Relaxed surfaces of Pb2O2BrTl (P4/nmm)

Miller indices refer to the conventional cell with roughly a = 4.0 Å, c = 16.9 Å. A slab's termination, or an adsorbate's site, needn't be the most stable one. Unless it was free, the lattice is the bulk crystal's, which may come from another functional.

A (001) slab (2 Br, 4 O, 4 Pb and 2 Tl atoms), relaxed in r2SCAN+rVV10:
12
Lattice="4.0354 0 0 0 4.0354 0 0 0 28.4336" pbc="T T F"
Tl 3.027 3.027 6.973
Br 1.009 1.009 8.205
Pb 3.027 3.027 10.603
O 3.027 1.009 11.765
O 1.009 3.027 11.765
Pb 1.009 1.009 12.923
Pb 3.027 3.027 15.511
O 3.027 1.009 16.669
O 1.009 3.027 16.669
Pb 1.009 1.009 17.83
Br 3.027 3.027 20.228
Tl 1.009 1.009 21.461

A (001) slab (4 Br, 8 O, 8 Pb and 4 Tl atoms), relaxed in r2SCAN+rVV10 with the first 12 atoms held:
24
Lattice="4.0354 0 0 0 4.0354 0 0 0 45.0838" pbc="T T F"
Pb 3.027 3.027 15.459
O 3.027 1.009 16.598
O 1.009 3.027 16.598
Pb 1.009 1.009 17.737
Br 3.027 3.027 20.017
Tl 1.009 1.009 21.224
Tl 3.027 3.027 23.86
Br 1.009 1.009 25.067
Pb 3.027 3.027 27.347
O 3.027 1.009 28.486
O 1.009 3.027 28.486
Pb 1.009 1.009 29.625
Tl 3.027 3.027 6.973
Br 1.009 1.009 8.205
Pb 3.027 3.027 10.603
O 3.027 1.009 11.765
O 1.009 3.027 11.765
Pb 1.009 1.009 12.923
Pb 3.027 3.027 32.161
O 3.027 1.009 33.319
O 1.009 3.027 33.319
Pb 1.009 1.009 34.48
Br 3.027 3.027 36.879
Tl 1.009 1.009 38.111
